Relaxed structures from a DFT study of the aqueous equilibrium [Ru(C2H8N2)(H2O)4]³⁺ ⇌ [Ru(C2H8N2)(OH)(H2O)3]²⁺ + H⁺; ligand, in any protonation state: ethylenediamine

They can include metastable forms and fragments. Learned potentials proposed many of the starting structures.

A dissolved species (2 C, 16 H, 2 N, 4 O and 1 Ru atoms, charge +3, doublet), relaxed in B3LYP-D4 in a continuum of water:
25
pbc="F F F"
Ru 0.175 -0.669 -0.058
N -0.517 0.944 -1.156
C -0.834 2.086 -0.253
C 0.242 2.137 0.812
N 0.343 0.777 1.416
H -1.339 0.691 -1.716
H 0.207 1.217 -1.833
H -0.885 3.024 -0.823
H -1.818 1.891 0.197
H 0.011 2.884 1.585
H 1.219 2.377 0.368
H 1.224 0.685 1.934
H -0.403 0.642 2.108
O 0.927 -2.244 1.142
O 0.022 -2.079 -1.642
O -1.712 -1.093 0.55
O 2.09 -0.308 -0.629
H -0.13 -3.003 -1.376
H 0.635 -2.249 2.07
H -2.134 -1.913 0.239
H 2.403 0.587 -0.853
H 0.797 -3.15 0.812
H -0.647 -1.885 -2.322
H -2.398 -0.409 0.655
H 2.523 -0.943 -1.227

A dissolved species (2 C, 18 H, 2 N, 5 O and 1 Ru atoms, charge +3, doublet), relaxed in B3LYP-D4 in a continuum of water:
28
pbc="F F F"
Ru 0.908 0.28 0.627
N -1.107 -0.122 -2.368
C -1.99 -0.987 -1.536
C -2.038 -0.597 -0.07
N -0.799 -0.915 0.692
H -1.172 -0.388 -3.358
H -1.374 0.869 -2.297
H -3.005 -0.916 -1.948
H -1.64 -2.022 -1.658
H -2.864 -1.168 0.38
H -2.265 0.47 0.054
H -1.05 -0.936 1.688
H -0.517 -1.88 0.479
O 0.444 0.993 2.556
O -0.151 1.885 -0.24
O 2.634 1.486 0.742
O 1.311 -0.299 -1.166
O 1.948 -1.324 1.501
H 3.486 1.022 0.674
H 2.046 -2.107 0.93
H 1.869 -1.095 -1.2
H -0.369 1.513 2.679
H 0.422 2.518 -0.707
H -0.098 -0.205 -2.066
H 2.851 -1.098 1.788
H -0.661 2.413 0.398
H 2.677 2.234 0.121
H 0.506 0.378 3.307

A dissolved species (2 C, 16 H, 2 N, 4 O and 1 Ru atoms, charge +3, doublet), relaxed in B3LYP-D4 in a continuum of water:
25
pbc="F F F"
Ru 0.558 -0.38 0.114
N 0.18 1.482 -0.71
C -1.204 1.92 -0.37
C -2.107 0.709 -0.48
N -1.498 -0.382 0.333
H 0.862 2.178 -0.388
H 0.295 1.43 -1.73
H -1.526 2.729 -1.04
H -1.188 2.3 0.662
H -3.125 0.928 -0.127
H -2.162 0.357 -1.521
H -1.899 -1.29 0.071
H -1.728 -0.255 1.326
O 0.821 -2.326 0.924
O 0.405 -1.223 -1.728
O 2.662 -0.25 -0.117
O 0.794 0.467 1.943
H 0.303 -2.521 1.725
H 1.735 -2.594 1.124
H 0.711 -2.14 -1.844
H -0.372 -1.084 -2.299
H 2.977 0.008 -1.001
H 3.181 -1.033 0.138
H 0.108 1.029 2.346
H 1.218 -0.057 2.647

A dissolved species (2 C, 16 H, 2 N, 4 O and 1 Ru atoms, charge +3, doublet), relaxed in B3LYP-D4 in a continuum of water:
25
pbc="F F F"
Ru -0.125 -0.486 0.473
N -0.79 0.227 -1.352
C 0.223 1.143 -1.949
C 0.794 1.984 -0.826
N 1.243 1.054 0.249
H -1.676 0.727 -1.204
H -1.008 -0.538 -2
H -0.236 1.766 -2.73
H 1.006 0.521 -2.407
H 0.021 2.638 -0.398
H 1.632 2.606 -1.171
H 1.381 1.566 1.127
H 2.159 0.656 0.011
O 1.124 -1.782 -0.464
O -1.348 0.78 1.484
O 0.654 -1.184 2.316
O -1.6 -2.007 0.656
H 1.493 -1.608 -1.349
H 0.954 -2.737 -0.38
H -2.098 0.403 1.978
H -1.625 1.636 1.11
H 0.043 -1.698 2.873
H 1.048 -0.51 2.897
H -1.367 -2.754 1.236
H -1.905 -2.403 -0.179

A dissolved species (2 C, 16 H, 2 N, 4 O and 1 Ru atoms, charge +3, doublet), relaxed in B3LYP-D4 in a continuum of water:
25
pbc="F F F"
Ru -0.248 0.049 -0.645
N 0.151 -1.317 0.857
C 0.55 -0.61 2.107
C 1.434 0.554 1.71
N 0.708 1.333 0.667
H 0.907 -1.94 0.545
H -0.656 -1.927 1.033
H -0.368 -0.253 2.596
H 1.068 -1.299 2.789
H 1.673 1.194 2.571
H 2.373 0.195 1.264
H 1.358 1.957 0.175
H 0.011 1.947 1.105
O -0.578 1.514 -2.141
O -2.038 0.502 0.197
O -1.17 -1.344 -1.959
O 1.527 -0.345 -1.547
H -0.83 2.398 -1.821
H -1.22 1.285 -2.836
H -2.202 0.417 1.154
H -2.852 0.262 -0.28
H -1.55 -2.137 -1.543
H -1.867 -0.986 -2.538
H 2.302 -0.661 -1.048
H 1.516 -0.789 -2.414

A dissolved species (2 C, 18 H, 2 N, 5 O and 1 Ru atoms, charge +3, doublet), relaxed in B3LYP-D4 in a continuum of water:
28
pbc="F F F"
Ru -0.979 -0.481 0.181
N 0.673 0.205 1.248
C 1.563 1.295 0.762
C 2.594 0.854 -0.262
N 2.029 0.58 -1.614
H 0.263 0.519 2.136
H 1.251 -0.605 1.504
H 0.941 2.114 0.377
H 2.123 1.68 1.627
H 3.111 -0.058 0.067
H 3.339 1.652 -0.373
H 2.777 0.34 -2.276
H 1.343 -0.225 -1.583
O -0.963 -2.191 1.405
O -2.765 -1.139 -0.725
O 0.137 -1.298 -1.159
O -0.998 1.236 -1.043
O -2.163 0.492 1.634
H -1.512 1.978 -0.678
H -1.775 -2.723 1.333
H -2.931 -0.813 -1.627
H 0.338 -2.233 -0.983
H -2.808 -0.048 2.122
H -1.374 1.066 -1.924
H -2.618 1.311 1.372
H -2.901 -2.102 -0.751
H -0.231 -2.809 1.226
H 1.537 1.4 -1.992

A dissolved species (2 C, 16 H, 2 N, 4 O and 1 Ru atoms, charge +3, doublet), relaxed in B3LYP-D4 in a continuum of water:
25
pbc="F F F"
Ru 0.019 -0.625 0.29
N 1.243 0.875 -0.442
C 0.435 2.083 -0.772
C -0.858 1.609 -1.404
N -1.459 0.594 -0.492
H 1.723 0.528 -1.281
H 1.987 1.112 0.225
H 0.236 2.617 0.168
H 0.995 2.748 -1.444
H -1.557 2.441 -1.568
H -0.662 1.116 -2.367
H -2.171 0.048 -0.991
H -1.954 1.06 0.278
O -1.315 -2.126 0.968
O 0.11 -1.633 -1.471
O 1.602 -1.846 1.013
O -0.133 0.321 2.079
H 0.261 -1.177 -2.319
H -2.135 -1.81 1.387
H 0.268 -0.096 2.863
H 1.376 -2.461 1.732
H 0.582 -2.485 -1.492
H 2.408 -1.382 1.301
H -0.056 1.287 2.169
H -0.946 -2.797 1.57

A dissolved species (2 C, 16 H, 2 N, 4 O and 1 Ru atoms, charge +3, doublet), relaxed in B3LYP-D4 in a continuum of water:
25
pbc="F F F"
Ru 0.478 0.494 0.025
N -1.053 -0.265 1.193
C -2.025 -1.016 0.346
C -1.231 -1.791 -0.684
N -0.31 -0.833 -1.358
H -0.648 -0.888 1.902
H -1.535 0.475 1.715
H -2.68 -0.279 -0.141
H -2.642 -1.68 0.968
H -0.613 -2.562 -0.2
H -1.888 -2.276 -1.42
H 0.427 -1.341 -1.861
H -0.817 -0.299 -2.074
O 1.998 1.237 -1.256
O -0.734 1.966 -0.679
O 1.729 -0.93 0.742
O 1.182 1.863 1.487
H 2.392 0.593 -1.87
H 2.745 1.688 -0.825
H -1.704 1.887 -0.678
H -0.5 2.889 -0.474
H 1.556 -1.883 0.642
H 2.69 -0.782 0.685
H 1.071 1.587 2.413
H 2.11 2.145 1.401

A dissolved species with 12 outer waters (2 C, 40 H, 2 N, 16 O and 1 Ru atoms, charge +3, doublet), relaxed in B3LYP-D4 in a continuum of water:
61
pbc="F F F"
Ru 0.554 0.762 -0.235
N -0.83 1.413 -1.661
C -0.221 2.497 -2.48
C 0.599 3.38 -1.558
N 1.53 2.501 -0.801
H -1.671 1.772 -1.196
H -1.153 0.646 -2.259
H -1 3.076 -2.997
H 0.424 2.029 -3.236
H -0.048 3.889 -0.83
H 1.156 4.141 -2.124
H 1.924 2.975 0.023
H 2.332 2.245 -1.387
O 1.579 -0.248 -1.659
O -0.449 1.806 1.207
O 2.101 0.22 1.147
O -0.53 -0.887 0.369
H 1.199 -0.442 -2.576
H 2.165 -0.982 -1.345
H -0.369 1.399 2.119
H -1.431 1.877 1.018
H 1.801 -0.342 1.904
H 2.504 1.053 1.527
H -0.115 -1.772 0.473
H -1.484 -0.967 0.069
O -3.002 -0.819 -0.477
H -3.612 -1.541 -0.19
H -2.798 -0.983 -1.427
O 0.874 -3.183 0.651
H 1.779 -2.964 0.322
H 0.886 -4.108 0.94
O 3.106 -1.946 -0.273
H 4.025 -2.198 -0.449
H 3.131 -1.2 0.364
O 1.436 2.851 4.2
H 0.854 2.062 4.114
H 1.919 2.725 5.031
O -2.986 1.756 0.475
H -3.719 2.019 1.051
H -3.158 0.822 0.201
O 0.524 -0.661 -3.995
H 0.917 -1.402 -4.482
H -0.385 -0.961 -3.748
O -0.572 -3.59 -1.849
H -0.091 -3.447 -1.008
H -1.117 -4.376 -1.694
O -1.88 -1.459 -2.929
H -2.498 -1.793 -3.599
H -1.463 -2.266 -2.527
O 1.202 -1.549 3
H 1.031 -2.245 2.329
H 1.845 -1.925 3.621
O -0.219 0.711 3.612
H -1.051 0.566 4.087
H 0.192 -0.177 3.489
O -4.651 -2.817 0.416
H -5.555 -2.511 0.591
H -4.76 -3.544 -0.217
O 2.921 2.605 1.938
H 2.448 2.757 2.797
H 3.86 2.75 2.125

A dissolved species (2 C, 15 H, 2 N, 4 O and 1 Ru atoms, charge +2, doublet), relaxed in B3LYP-D4 in a continuum of water:
24
pbc="F F F"
Ru 0.649 0.179 0.162
N -0.398 -1.212 -0.969
C -1.762 -1.406 -0.403
C -2.276 -0.052 0.042
N -1.244 0.556 0.926
H -0.466 -0.876 -1.936
H 0.094 -2.109 -1.018
H -2.43 -1.866 -1.146
H -1.672 -2.086 0.456
H -3.238 -0.141 0.567
H -2.41 0.614 -0.823
H -1.43 1.557 1.045
H -1.301 0.144 1.864
O 2.556 -0.237 -0.74
O 1.62 1.706 1.306
O 0.337 1.669 -1.323
O 0.903 -1.153 1.529
H 3.33 0.105 -0.262
H 2.739 -1.181 -0.884
H 1.312 1.787 2.225
H 2.589 1.64 1.361
H 1.098 1.922 -1.871
H -0.434 1.618 -1.913
H 1.835 -1.176 1.805

A dissolved species (2 C, 15 H, 2 N, 4 O and 1 Ru atoms, charge +2, doublet), relaxed in B3LYP-D4 in a continuum of water:
24
pbc="F F F"
Ru -0.177 0.395 0.549
N -1.096 -0.24 -1.201
C -0.083 -0.404 -2.281
C 1.161 -1.006 -1.66
N 1.531 -0.166 -0.487
H -1.569 -1.134 -1.027
H -1.829 0.41 -1.504
H -0.475 -1.037 -3.09
H 0.133 0.593 -2.688
H 0.958 -2.023 -1.292
H 1.988 -1.054 -2.382
H 2.206 -0.663 0.103
H 2.006 0.687 -0.803
O -0.397 -1.563 1.342
O -1.987 0.972 1.557
O -0.004 2.161 -0.204
O 0.842 0.938 2.354
H -1.946 0.918 2.527
H -0.263 2.831 0.451
H 0.338 1.51 2.958
H 0.075 -2.313 0.942
H -0.325 -1.665 2.306
H 1.697 1.382 2.227
H -2.782 0.473 1.303

A dissolved species (2 C, 15 H, 2 N, 4 O and 1 Ru atoms, charge +2, doublet), relaxed in B3LYP-D4 in a continuum of water:
24
pbc="F F F"
Ru -0.411 0.362 0.464
N 0.135 0.265 -1.535
C 1.103 -0.846 -1.749
C 0.654 -2.017 -0.899
N 0.464 -1.522 0.493
H -0.715 0.102 -2.086
H 0.527 1.149 -1.877
H 1.155 -1.117 -2.814
H 2.095 -0.493 -1.429
H -0.314 -2.401 -1.252
H 1.387 -2.836 -0.926
H 1.37 -1.472 0.971
H -0.097 -2.193 1.027
O -2.097 -0.468 0.035
O -1.32 2.319 0.427
O -0.848 0.43 2.555
O 1.455 1.256 0.927
H -0.706 3.041 0.206
H 2.247 1.058 0.399
H -2.834 0.042 0.413
H -1.198 -0.392 2.939
H 1.474 2.208 1.124
H -1.479 1.128 2.801
H -2.048 2.398 -0.215

A dissolved species (2 C, 15 H, 2 N, 4 O and 1 Ru atoms, charge +2, doublet), relaxed in B3LYP-D4 in a continuum of water:
24
pbc="F F F"
Ru 0.2 0.495 0.489
N -1.532 -0.486 -0.093
C -1.522 -0.716 -1.565
C -0.109 -1.088 -1.967
N 0.805 -0.047 -1.422
H -1.587 -1.383 0.402
H -2.372 0.036 0.177
H -2.24 -1.502 -1.84
H -1.826 0.223 -2.05
H 0.178 -2.052 -1.522
H -0.01 -1.164 -3.059
H 1.774 -0.379 -1.456
H 0.772 0.791 -2.013
O -0.449 1.065 2.468
O -0.505 2.13 -0.247
O 0.921 -1.33 1.299
O 2.029 1.456 1.044
H -0.451 2.849 0.404
H 1.177 -2.06 0.712
H 2.171 1.521 2.004
H -0.561 0.314 3.077
H -1.3 1.535 2.482
H 2.843 1.07 0.677
H 1.594 -1.276 1.998

A dissolved species (2 C, 15 H, 2 N, 4 O and 1 Ru atoms, charge +2, doublet), relaxed in B3LYP-D4 in a continuum of water:
24
pbc="F F F"
Ru -0.525 -0.1 0.436
N 1.506 0.33 0.442
C 1.995 0.487 -0.955
C 1.324 -0.576 -1.8
N -0.144 -0.484 -1.568
H 1.733 1.165 0.991
H 1.994 -0.449 0.899
H 3.091 0.403 -0.997
H 1.709 1.492 -1.299
H 1.648 -1.579 -1.486
H 1.559 -0.451 -2.867
H -0.54 0.273 -2.138
H -0.604 -1.343 -1.885
O -0.11 -1.937 0.843
O -2.629 -0.503 0.301
O -0.98 1.919 -0.048
O -0.84 0.401 2.498
H -0.746 -2.29 1.487
H -3.104 -0.553 1.149
H -2.853 -1.322 -0.173
H -1.434 2.45 0.628
H -0.303 2.489 -0.449
H -0.107 0.16 3.09
H -1.638 0.019 2.903

A dissolved species (2 C, 15 H, 2 N, 4 O and 1 Ru atoms, charge +2, doublet), relaxed in B3LYP-D4 in a continuum of water:
24
pbc="F F F"
Ru 0.558 -0.079 0.416
N -0.535 1.456 -0.454
C -1.607 0.89 -1.317
C -1.024 -0.297 -2.054
N -0.402 -1.199 -1.045
H 0.108 2.022 -1.019
H -0.94 2.096 0.238
H -1.988 1.65 -2.016
H -2.432 0.572 -0.662
H -1.793 -0.831 -2.631
H -0.231 0.028 -2.743
H 0.238 -1.853 -1.507
H -1.123 -1.778 -0.602
O 1.422 1.132 1.955
O 1.694 -1.707 1.253
O 1.985 0.295 -0.823
O -1.033 -0.523 1.756
H 2.844 0.149 -0.393
H 2.228 0.77 2.363
H -1.921 -0.165 1.592
H 1.826 -1.66 2.216
H -0.855 -0.413 2.705
H 1.332 -2.594 1.086
H 1.649 2.038 1.686

A dissolved species (2 C, 15 H, 2 N, 4 O and 1 Ru atoms, charge +2, doublet), relaxed in B3LYP-D4 in a continuum of water:
24
pbc="F F F"
Ru -0.491 -0.216 0.486
N 1.531 0.238 0.443
C 1.967 0.484 -0.959
C 1.283 -0.541 -1.839
N -0.177 -0.486 -1.549
H 1.761 1.045 1.032
H 2.047 -0.556 0.838
H 3.062 0.421 -1.043
H 1.653 1.502 -1.233
H 1.633 -1.554 -1.594
H 1.476 -0.351 -2.904
H -0.606 0.29 -2.066
H -0.635 -1.337 -1.891
O -0.047 -2.07 0.772
O -2.585 -0.682 0.459
O -0.914 1.842 0.213
O -0.808 0.077 2.6
H -0.626 -2.456 1.45
H -3.081 -0.363 -0.314
H -3.071 -0.363 1.239
H -1.813 2.153 0.412
H -0.626 2.303 -0.593
H -0.769 1.008 2.879
H -0.163 -0.387 3.162

A dissolved species (2 C, 15 H, 2 N, 4 O and 1 Ru atoms, charge +2, doublet), relaxed in B3LYP-D4 in a continuum of water:
24
pbc="F F F"
Ru -0.596 0.344 0.02
N 1.387 0.88 0.302
C 2.25 -0.332 0.279
C 1.524 -1.426 1.034
N 0.153 -1.541 0.464
H 1.465 1.35 1.211
H 1.709 1.559 -0.396
H 2.397 -0.618 -0.773
H 3.233 -0.12 0.724
H 1.422 -1.159 2.096
H 2.057 -2.386 0.964
H 0.177 -2.108 -0.391
H -0.457 -2.044 1.116
O -2.627 -0.269 -0.289
O -1.275 2.349 -0.429
O -0.925 0.623 1.898
O -0.186 0.098 -2.046
H -2.075 2.605 0.062
H -3.119 0.287 -0.918
H -1.753 1.116 2.027
H 0.434 -0.589 -2.344
H -0.944 0.078 -2.655
H -2.756 -1.185 -0.589
H -1.493 2.488 -1.366

A dissolved species with 12 outer waters (2 C, 39 H, 2 N, 16 O and 1 Ru atoms, charge +2, doublet), relaxed in B3LYP-D4 in a continuum of water:
60
pbc="F F F"
Ru 1.02 0.253 -0.364
N 1.764 0.05 -2.302
C 2.729 -1.081 -2.358
C 2.178 -2.203 -1.499
N 1.875 -1.643 -0.156
H 0.984 -0.132 -2.946
H 2.208 0.915 -2.626
H 2.884 -1.411 -3.396
H 3.69 -0.727 -1.958
H 1.241 -2.589 -1.925
H 2.895 -3.034 -1.425
H 2.744 -1.565 0.385
H 1.277 -2.291 0.363
O -0.674 -0.627 -0.852
O 0.323 2.238 -0.714
O 0.437 0.436 1.64
O 2.82 1.185 0.205
H 0.495 2.833 0.045
H 3.392 0.604 0.784
H -1.453 -0.082 -0.602
H 0.301 -0.443 2.089
H 2.605 2.001 0.718
H -0.397 0.95 1.815
H -0.567 2.436 -1.109
O 2.539 -1.58 3.651
H 1.617 -1.773 3.361
H 2.871 -2.414 4.015
O -1.932 1.453 -4.313
H -1.564 0.564 -4.068
H -1.299 1.825 -4.946
O -0.985 -2.945 0.452
H -0.954 -2.102 -0.082
H -1.907 -3.24 0.43
O -2.01 2.726 -1.949
H -2.297 3.645 -2.058
H -1.982 2.325 -2.862
O -1.935 1.518 2.208
H -2.411 1.36 1.345
H -2.061 2.453 2.427
O -2.937 0.902 -0.169
H -3.846 0.555 -0.321
H -2.782 1.616 -0.831
O -0.893 -0.908 -3.476
H -1.234 -1.772 -3.747
H -0.889 -0.905 -2.476
O 1.677 3.382 1.396
H 2.072 4.268 1.387
H 1.389 3.241 2.312
O -0.073 -1.911 2.816
H -0.85 -1.555 3.314
H -0.443 -2.373 2.022
O -2.128 -0.561 4.037
H -3.013 -0.954 4.007
H -2.165 0.209 3.422
O 4.106 -0.599 1.659
H 3.574 -0.941 2.426
H 5.011 -0.481 1.984
O -5.481 -0.085 -0.59
H -6.061 0.018 0.182
H -5.495 -1.037 -0.778
